Relaxed surfaces of V3N2 (R-3c)

Miller indices refer to the conventional cell with roughly a = 4.9 Å, c = 14.1 Å. A slab's termination, or an adsorbate's site, needn't be the most stable one. Unless it was free, the lattice is the bulk crystal's, which may come from another functional.

A (11-23) slab (20 N and 30 V atoms), relaxed in r2SCAN:
50
Lattice="5.519 0 0 2.1381 8.1381 0 0 0 25.2673" pbc="T T F"
N 6.943 5.456 7.413
N 2.62 2.23 8.122
V 5.331 5.903 8.164
N 4.159 7.519 8.17
V 3.662 0.437 8.392
V 4.36 3.088 8.367
V 1.633 3.905 8.509
V 2.454 6.597 8.452
V 1.06 1.128 8.6
N 5.352 4.393 9.347
N 4.873 1.605 9.451
V 2.98 2.115 10.23
V 3.684 4.869 10.302
V 4.405 7.549 10.276
N 2.583 6.567 10.399
N 2.054 3.82 10.508
V 5.779 2.888 10.625
V 6.446 5.52 10.638
V 5.028 0.111 10.691
N 3.2 0.608 11.511
N 4.814 5.981 11.607
V 3.015 6.458 12.401
V 1.562 1.096 12.48
V 2.232 3.724 12.471
N 5.936 2.789 12.578
N 5.45 0.019 12.689
V 4.305 1.713 12.788
V 5.773 7.222 12.796
V 4.99 4.489 12.866
N 3.191 4.965 13.66
N 2.667 2.2 13.756
V 0.839 2.698 14.576
V 1.559 5.427 14.629
V 2.226 8.059 14.642
N 5.951 7.127 14.759
N 5.422 4.379 14.869
V 2.886 0.693 15.038
V 3.6 3.398 14.991
V 4.321 6.077 14.965
N 0.994 1.204 15.817
N 2.653 6.553 15.921
V 4.807 1.681 16.667
V 5.551 4.349 16.815
V 6.372 7.042 16.759
V 2.205 2.372 16.875
V 3.645 7.859 16.901
N 3.246 0.578 17.145
N 3.846 3.427 17.097
V 2.674 5.043 17.103
N 6.58 5.491 17.854

A (10-14) slab (16 N and 24 V atoms), relaxed in r2SCAN with the first 16 atoms held:
40
Lattice="4.858 0 0 0 7.3525 0 0 0 24.5614" pbc="T T F"
V 3.213 0.131 10.878
V 1.645 3.807 10.878
N 2.429 1.927 10.996
N 2.429 5.603 10.996
N 0 3.149 11.723
N 0 6.825 11.723
V 0.784 1.269 11.842
V 4.074 4.945 11.842
V 3.29 2.305 12.72
V 1.568 5.981 12.72
V 0.784 3.341 13.597
V 4.074 7.017 13.597
N 0 1.46 13.716
N 0 5.136 13.716
N 2.429 2.683 14.443
N 2.429 6.359 14.443
V 3.317 3.058 7.525
V 1.541 6.734 7.525
N 0.066 2.361 8.077
N 4.792 6.038 8.077
V 4.178 0.579 8.348
V 0.68 4.255 8.348
N 2.41 3.611 9.035
N 2.448 7.287 9.035
V 1.624 1.718 9.084
V 3.234 5.394 9.084
V 3.995 2.781 10.009
V 0.863 6.458 10.009
V 1.646 0.786 14.574
V 3.212 4.462 14.574
V 4.036 1.827 15.46
V 0.822 5.503 15.46
V 1.717 2.938 16.26
V 3.141 6.615 16.26
N 2.425 1.03 16.509
N 2.433 4.706 16.509
V 0.62 0.545 16.95
V 4.238 4.222 16.95
N 0.077 2.447 17.181
N 4.781 6.123 17.181

A (01-12) slab (12 N and 18 V atoms), relaxed in r2SCAN:
30
Lattice="4.858 0 0 0 5.519 0 0 0 24.1456" pbc="T T F"
V 3.372 1.563 7.513
V 3.915 4.322 7.513
N 0.094 2.627 7.651
N 2.335 5.386 7.651
V 0.853 0.936 8.453
V 1.576 3.695 8.453
N 2.432 2.057 9.114
N 4.855 4.816 9.114
V 3.202 0.243 9.613
V 4.085 3.002 9.613
V 1.637 2.24 10.885
V 0.792 5 10.885
N 2.427 0.427 11.419
N 0.002 3.186 11.419
V 3.982 1.554 12.073
V 3.305 4.313 12.073
N 2.427 2.68 12.727
N 0.002 5.44 12.727
V 1.637 0.867 13.26
V 0.792 3.626 13.26
V 4.085 0.105 14.533
V 3.202 2.864 14.533
N 2.432 1.05 15.031
N 4.855 3.81 15.031
V 0.853 2.171 15.692
V 1.576 4.931 15.692
N 0.094 0.48 16.494
N 2.335 3.24 16.494
V 3.372 1.544 16.633
V 3.915 4.304 16.633

A (11-26) slab (28 N and 42 V atoms), relaxed in r2SCAN:
70
Lattice="7.3525 0 0 -3.2098 7.778 0 0 0 25.3546" pbc="T T F"
N 1.426 0.665 7.443
N 5.11 0.657 7.356
V 3.21 1.324 7.468
N 3.333 5.872 7.48
V 2.82 3.999 7.566
V 1.389 6.562 7.616
N -0.396 5.857 7.656
V 3.888 7.732 7.908
V 5.76 2.369 8.029
V 5.156 5.279 8.022
V 1.223 1.992 8.955
V 0.191 4.573 9.024
V -0.952 7.243 8.997
N 1.965 3.818 9.213
N 5.662 3.87 9.235
N 6.788 1.308 9.344
N 3.117 1.289 9.382
V 4.899 0.497 9.486
V 3.856 3.112 9.579
V 2.774 5.695 9.554
V 0.121 0.069 10.711
V -0.903 2.713 10.68
V -1.934 5.22 10.715
N -1.278 7.064 10.909
N 2.393 7.065 10.89
N -0.032 4.524 11.071
N 3.629 4.53 11.067
V 1.772 3.753 11.224
V 2.745 1.098 11.285
V 0.608 6.368 11.285
V 5.415 0.677 12.353
V 4.285 3.264 12.425
V 3.236 5.942 12.368
N 2.387 2.499 12.598
N 6.081 2.505 12.602
N 0.412 7.759 12.757
N 4.07 7.753 12.753
V -1.486 6.993 12.929
V 0.594 1.803 13.001
V -0.437 4.316 12.987
V 3.263 1.382 14.069
V 2.191 3.889 14.069
V 1.027 6.504 14.131
N -0.83 5.728 14.288
N 2.831 5.733 14.283
N 4.077 3.193 14.446
N 0.406 3.193 14.464
V 5.888 2.411 14.644
V 4.733 5.038 14.64
V 3.701 7.545 14.675
V 0.025 4.563 15.801
V -1.057 7.145 15.775
V 1.11 1.983 15.868
N 2.892 1.191 15.972
N 6.573 1.172 16.011
N 0.834 6.44 16.141
N 4.489 6.388 16.12
V 2.608 5.684 16.331
V 4.786 0.487 16.4
V 3.751 3.014 16.358
V 0.248 0.111 17.326
V 4.996 4.979 17.332
V 6.264 2.526 17.447
V 1.41 3.695 17.739
N 3.195 4.401 17.698
V -0.021 6.258 17.789
V 2.798 1.156 17.886
N 4.583 1.814 17.911
N -0.534 4.386 17.874
N 0.899 1.822 17.998
